Relaxed structures from a DFT study of a free-standing (0001) film of 3 cation layers cut from wurtzite (P63mc) ZnO; 2×2 cell, with 2 × (F⁻ added on the positive face and H⁺ added on the negative face) per 36 Å² cell

They can include metastable forms, forms that only their symmetry keeps from distorting, and reference structures, such as a clean host or a free molecule. Many lattices were held, and may come from another functional. Learned potentials proposed many of the starting structures, and made any amorphous part.

A film (2 F, 2 H, 12 O and 12 Zn atoms), relaxed in r2SCAN+rVV10:
28
Lattice="6.4613 0 0 3.2307 5.5957 0 0 0 22" pbc="T T F"
H 6.493 1.917 6.992
H 7.966 4.646 7.009
O 4.841 4.678 7.902
O 3.171 1.871 7.997
O 6.457 1.881 7.954
O 8.038 4.659 7.97
Zn 3.336 3.694 8.503
Zn 1.675 0.852 8.596
Zn 4.744 1.007 8.566
Zn 6.31 3.784 8.672
O 4.897 0.952 10.502
O 3.268 3.766 10.497
O 1.566 0.909 10.592
O 6.434 3.705 10.604
Zn 3.219 1.877 11.034
Zn 8.096 4.663 11.071
Zn 6.466 1.853 11.337
Zn 4.827 4.666 11.326
O 3.257 1.885 12.973
O 8.106 4.686 12.998
O 6.432 1.852 13.341
O 4.82 4.647 13.336
Zn 4.767 0.9 13.67
Zn 3.16 3.687 13.668
Zn 1.749 1.011 13.914
Zn 6.593 3.81 13.919
F 3.393 0.111 15.008
F 1.786 2.897 15.006
